Relaxed crystal structures

InSbS4 (P2/m), relaxed in optB86b-vdW:
{"group": "P2/m", "cell": {"a": 6.414, "b": 3.69, "c": 5.8, "beta": 89.44}, "sites": [["In", "1a", 0, 0, 0], ["Sb", "1e", 0.5, 0.5, 0], ["S", "2m", 0.3398, 0, 0.2586], ["S", "2n", 0.1809, 0.5, 0.7461]]}

ScInS3 (Cmc21), relaxed in optB86b-vdW:
{"group": "Cmc2_1", "cell": {"a": 3.864, "b": 18.982, "c": 6.337}, "sites": [["Sc", "4a", 0, 0.1696, 0], ["In", "4a", 0, 0.3884, 0.0609], ["S", "4a", 0, 0.0599, 0.7484], ["S", "4a", 0, 0.2723, 0.2707], ["S", "4a", 0, 0.394, 0.6793]]}

InSbTe4 (C2/m), relaxed in optB86b-vdW:
{"group": "C2/m", "cell": {"a": 13.49, "b": 4.371, "c": 7.568, "beta": 123.48}, "sites": [["In", "2a", 0, 0, 0], ["Sb", "2d", 0, 0.5, 0.5], ["Te", "4i", 0.1569, 0, 0.4873], ["Te", "4i", 0.3512, 0, 0.016]]}

Bi3InS6 (R3m), relaxed in optB86b-vdW:
{"group": "R3m", "cell": {"a": 3.974, "c": 55.163}, "sites": [["Bi", "3a", 0, 0, 0], ["Bi", "3a", 0, 0, 0.1022], ["Bi", "3a", 0, 0, 0.504], ["In", "3a", 0, 0, 0.6015], ["S", "3a", 0, 0, 0.1974], ["S", "3a", 0, 0, 0.299], ["S", "3a", 0, 0, 0.4086], ["S", "3a", 0, 0, 0.6933], ["S", "3a", 0, 0, 0.803], ["S", "3a", 0, 0, 0.9137]]}

Bi3InS6 (P21/m), relaxed in optB86b-vdW:
{"group": "P2_1/m", "cell": {"a": 11.886, "b": 3.943, "c": 10.407, "beta": 92.45}, "sites": [["In", "2e", 0.5249, 0.25, 0.1591], ["Bi", "2e", 0.6575, 0.75, 0.4702], ["Bi", "2e", 0.0128, 0.25, 0.3257], ["Bi", "2e", 0.1665, 0.75, 0.0391], ["S", "2e", 0.6227, 0.75, 0.026], ["S", "2e", 0.7069, 0.25, 0.3001], ["S", "2e", 0.4565, 0.75, 0.3421], ["S", "2e", 0.1282, 0.75, 0.4545], ["S", "2e", 0.2127, 0.25, 0.2114], ["S", "2e", 0.9559, 0.75, 0.129]]}

In2SeS (P3m1), relaxed in optB86b-vdW:
{"group": "P3m1", "cell": {"a": 4.043, "c": 9.161}, "sites": [["In", "1a", 0, 0, 0], ["In", "1b", "1/3", "2/3", 0.4321], ["Se", "1a", 0, 0, 0.5709], ["S", "1b", "1/3", "2/3", 0.1682]]}

In2SeS (R3m), relaxed in optB86b-vdW:
{"group": "R3m", "cell": {"a": 3.967, "c": 24.754}, "sites": [["In", "3a", 0, 0, 0], ["In", "3a", 0, 0, 0.1131], ["Se", "3a", 0, 0, 0.8333], ["S", "3a", 0, 0, 0.6202]]}

Sb2S (P-3m1), relaxed in optB86b-vdW:
{"group": "P-3m1", "cell": {"a": 4.13, "c": 16.5}, "sites": [["Sb", "2c", 0, 0, 0.3251], ["Sb", "2d", "1/3", "2/3", 0.1013], ["Sb", "2d", "1/3", "2/3", 0.4231], ["S", "1a", 0, 0, 0], ["S", "2d", "1/3", "2/3", 0.817]]}

Sb2S (Pmmn), relaxed in optB86b-vdW:
{"group": "Pmmn", "origin": 2, "cell": {"a": 4.116, "b": 10.459, "c": 4.392}, "sites": [["Sb", "4e", 0.25, 0.0646, 0.1739], ["S", "2a", 0.25, 0.25, 0.816]]}

ScInS3 (P3m1), relaxed in optB86b-vdW:
{"group": "P3m1", "cell": {"a": 3.836, "c": 9.166}, "sites": [["S", "1a", 0, 0, 0], ["Sc", "1b", "1/3", "2/3", 0.1314], ["S", "1c", "2/3", "1/3", 0.2953], ["In", "1c", "2/3", "1/3", 0.5596], ["S", "1b", "1/3", "2/3", 0.6854]]}
